Relaxed structures: TiCu6GeSe8

In TiCu6GeSe8, one Se atom in 16 (next to 3 Cu and 1 Ti) was replaced by P, Te or I. All runs used one cell of 32 atoms, in which the atoms and the lattice relaxed.

TiCu6GeSe8 (I-4m2), relaxed in r2SCAN:
{"group": "I-4m2", "cell": {"a": 7.829, "c": 11.104}, "sites": [["Cu", "4e", 0, 0, 0.25], ["Cu", "8g", 0.2499, 0.2499, 0], ["Ge", "2d", 0, 0.5, 0.75], ["Se", "8i", 0, 0.2475, 0.6237], ["Se", "8i", 0, 0.2483, 0.1243], ["Ti", "2c", 0, 0.5, 0.25]]}

P substituting for Se (next to 3 Cu and 1 Ti) in TiCu6GeSe8 (I-4m2), 1 in 16, relaxed in r2SCAN:
32
Lattice="0 5.5188 -5.5188 0.0421 5.5415 5.5415 11.0328 0.0421 0.0421" pbc="T T T"
Se 4.107 4.201 -4.14
Se 9.671 4.199 -4.086
Cu 0.124 5.605 -2.872
Cu 5.53 5.53 -2.741
Se 6.917 4.164 -1.355
Se 9.725 6.917 -1.355
Se 4.107 1.379 -1.317
Se 9.671 1.433 -1.32
Se 1.362 4.169 -1.35
Se 4.177 6.904 -1.338
Cu 5.53 2.777 0.011
Cu 2.773 5.541 0.023
Cu 8.326 5.539 0.02
Cu 5.522 8.325 0.042
Cu 2.597 0.107 0.107
Cu 0.124 2.647 0.086
Cu 11.037 8.331 0.057
P 1.418 1.448 1.448
Se 6.895 1.383 1.383
Se 4.177 4.181 1.385
Se 9.725 4.164 1.398
Se 1.386 6.911 1.392
Se 6.906 6.904 1.385
Ti 2.789 2.81 2.81
Ge 8.296 2.781 2.781
Cu 5.522 5.561 2.807
Cu 11.037 5.576 2.813
Ge 2.782 8.31 2.791
Ti 8.31 8.298 2.78
Se 1.377 4.195 4.195
Se 6.913 4.186 4.186
Cu 8.327 5.547 5.547

P substituting for Se (next to 3 Cu and 1 Ti) in TiCu6GeSe8 (I-4m2), 1 in 16, relaxed in PBEsol:
32
Lattice="0 5.4753 -5.4753 0.0425 5.4994 5.4994 10.9385 0.0425 0.0425" pbc="T T T"
Se 4.085 4.186 -4.125
Se 9.596 4.187 -4.044
Cu 0.129 5.561 -2.837
Cu 5.495 5.471 -2.723
Se 6.875 4.122 -1.353
Se 4.085 1.35 -1.289
Se 9.596 1.431 -1.288
Se 1.34 4.154 -1.321
Se 4.151 6.831 -1.334
Se 9.659 6.849 -1.326
Cu 5.495 2.753 -0.004
Cu 2.753 5.501 0.026
Cu 8.254 5.492 0.017
Cu 5.462 8.26 0.033
Cu 2.575 0.111 0.111
Cu 0.129 2.638 0.085
Cu 10.929 8.271 0.07
Se 6.825 1.355 1.355
Se 4.151 4.142 1.355
Se 9.659 4.15 1.374
Se 1.356 6.843 1.368
Se 6.818 6.827 1.351
P 1.416 1.454 1.454
Ti 8.24 8.207 2.731
Ti 2.768 2.813 2.813
Ge 8.225 2.76 2.76
Cu 5.462 5.508 2.785
Cu 10.929 5.545 2.796
Ge 2.76 8.245 2.77
Se 1.34 4.187 4.187
Se 6.836 4.169 4.169
Cu 8.26 5.501 5.501

Te substituting for Se (next to 3 Cu and 1 Ti) in TiCu6GeSe8 (I-4m2), 1 in 16, relaxed in r2SCAN:
32
Lattice="0 5.5644 -5.5644 -0.0156 5.5469 5.5469 11.1567 -0.0156 -0.0156" pbc="T T T"
Cu 5.612 5.53 -2.806
Cu 11.087 5.488 -2.745
Se 1.39 4.188 -1.377
Se 6.982 4.151 -1.413
Se 4.218 6.864 -1.392
Se 9.746 6.924 -1.388
Cu 11.087 2.82 -0.077
Cu 5.612 2.758 -0.035
Cu 8.341 5.548 -0.016
Cu 2.774 5.571 0.007
Cu 5.56 8.319 -0.04
Cu 11.114 8.311 0
Se 6.957 1.347 1.347
Se 4.218 4.173 1.299
Se 6.921 6.906 1.342
Se 9.717 9.707 1.35
Te 1.45 1.434 1.434
Se 9.746 4.176 1.359
Se 1.352 6.928 1.364
Se 4.198 9.711 1.357
Cu 11.114 5.564 2.746
Ti 8.333 8.295 2.73
Ge 8.346 2.752 2.752
Cu 5.56 5.524 2.755
Ge 2.771 8.316 2.751
Ti 2.981 2.974 2.974
Se 4.198 6.921 4.147
Se 9.717 6.914 4.143
Se 1.283 4.181 4.181
Se 6.943 4.151 4.151
Cu 2.837 5.461 5.461
Cu 8.343 5.524 5.524

Te substituting for Se (next to 3 Cu and 1 Ti) in TiCu6GeSe8 (I-4m2), 1 in 16, relaxed in PBEsol:
32
Lattice="0 5.5196 -5.5196 -0.0403 5.4609 5.4609 11.0199 -0.0403 -0.0403" pbc="T T T"
Se 9.634 4.164 -4.155
Cu 5.578 5.394 -2.83
Cu 0.01 5.547 -2.751
Se 6.958 4.028 -1.491
Se 4.127 6.674 -1.484
Se 9.634 1.364 -1.355
Se 1.326 4.138 -1.382
Se 9.617 6.807 -1.411
Cu 5.375 8.182 -0.185
Cu 5.578 2.69 -0.125
Cu 0.01 2.768 0.027
Cu 2.71 5.484 -0.036
Cu 8.198 5.474 -0.046
Cu 10.92 8.202 -0.033
Se 4.127 4.035 1.154
Se 6.679 6.752 1.232
Se 4.103 9.581 1.242
Se 6.838 1.278 1.278
Se 9.617 4.109 1.287
Se 1.273 6.8 1.281
Te 1.602 1.594 1.594
Ti 8.237 8.068 2.549
Ge 8.219 2.683 2.683
Cu 5.375 5.335 2.662
Cu 10.92 5.487 2.683
Ge 2.689 8.181 2.661
Ti 3.221 3.223 3.223
Se 6.799 4.077 4.077
Se 4.103 6.762 4.062
Se 1.19 4.154 4.154
Cu 2.703 5.436 5.436
Cu 8.223 5.415 5.415

I substituting for Se (next to 3 Cu and 1 Ti) in TiCu6GeSe8 (I-4m2), 1 in 16, relaxed in r2SCAN:
32
Lattice="0 5.5522 -5.5522 -0.0023 5.5669 5.5669 11.064 -0.0025 -0.0025" pbc="T T T"
Cu 5.499 5.58 -2.775
Cu 10.912 5.412 -2.741
Se 6.829 4.144 -1.409
Se 1.373 4.155 -1.397
Se 9.648 6.92 -1.386
Se 4.093 6.958 -1.431
Cu 10.912 2.812 -0.141
Cu 8.267 5.484 -0.068
Cu 0.013 8.32 -0.055
Cu 5.499 2.777 0.028
Cu 2.8 5.543 -0.009
Cu 5.521 8.239 0.012
Se 1.338 6.883 1.33
Se 6.924 6.896 1.344
Se 9.636 9.668 1.313
I 1.371 1.435 1.435
Se 6.854 1.356 1.356
Se 4.093 4.121 1.405
Se 9.648 4.166 1.367
Se 4.161 9.716 1.351
Ge 8.249 2.745 2.745
Cu 5.521 5.564 2.687
Ge 2.703 8.286 2.733
Cu 0.013 5.497 2.768
Ti 8.253 8.327 2.775
Ti 3.846 3.821 3.821
Se 1.419 4.101 4.101
Se 9.636 6.865 4.116
Se 6.815 4.17 4.17
Se 4.161 6.903 4.164
Cu 2.724 5.509 5.509
Cu 8.245 5.554 5.554

I substituting for Se (next to 3 Cu and 1 Ti) in TiCu6GeSe8 (I-4m2), 1 in 16, relaxed in PBEsol:
32
Lattice="0 5.5047 -5.5047 -0.0157 5.5143 5.5143 10.9701 -0.0158 -0.0158" pbc="T T T"
Ti 8.197 2.748 -2.756
Cu 5.428 5.534 -2.757
Cu 10.82 5.351 -2.744
Se 1.345 4.128 -1.376
Se 6.729 4.106 -1.399
Se 9.577 6.825 -1.379
Se 4.031 6.904 -1.439
Cu 10.82 2.761 -0.154
Cu 8.19 5.411 -0.094
Cu 0.013 8.245 -0.068
Cu 5.428 2.748 0.029
Cu 2.785 5.486 -0.019
Cu 5.474 8.144 0.01
Se 6.765 1.315 1.315
Se 9.577 4.126 1.321
Se 1.299 6.788 1.283
Se 6.879 6.82 1.316
Se 4.124 9.637 1.309
Se 9.552 9.568 1.262
I 1.365 1.446 1.446
Se 4.031 4.066 1.399
Cu 5.474 5.514 2.64
Ge 8.171 2.704 2.704
Cu 0.013 5.437 2.74
Ge 2.659 8.198 2.693
Ti 3.843 3.835 3.835
Se 1.404 4.052 4.052
Se 6.734 4.134 4.134
Se 4.124 6.814 4.132
Se 9.552 6.767 4.063
Cu 2.663 5.472 5.472
Cu 8.158 5.494 5.494
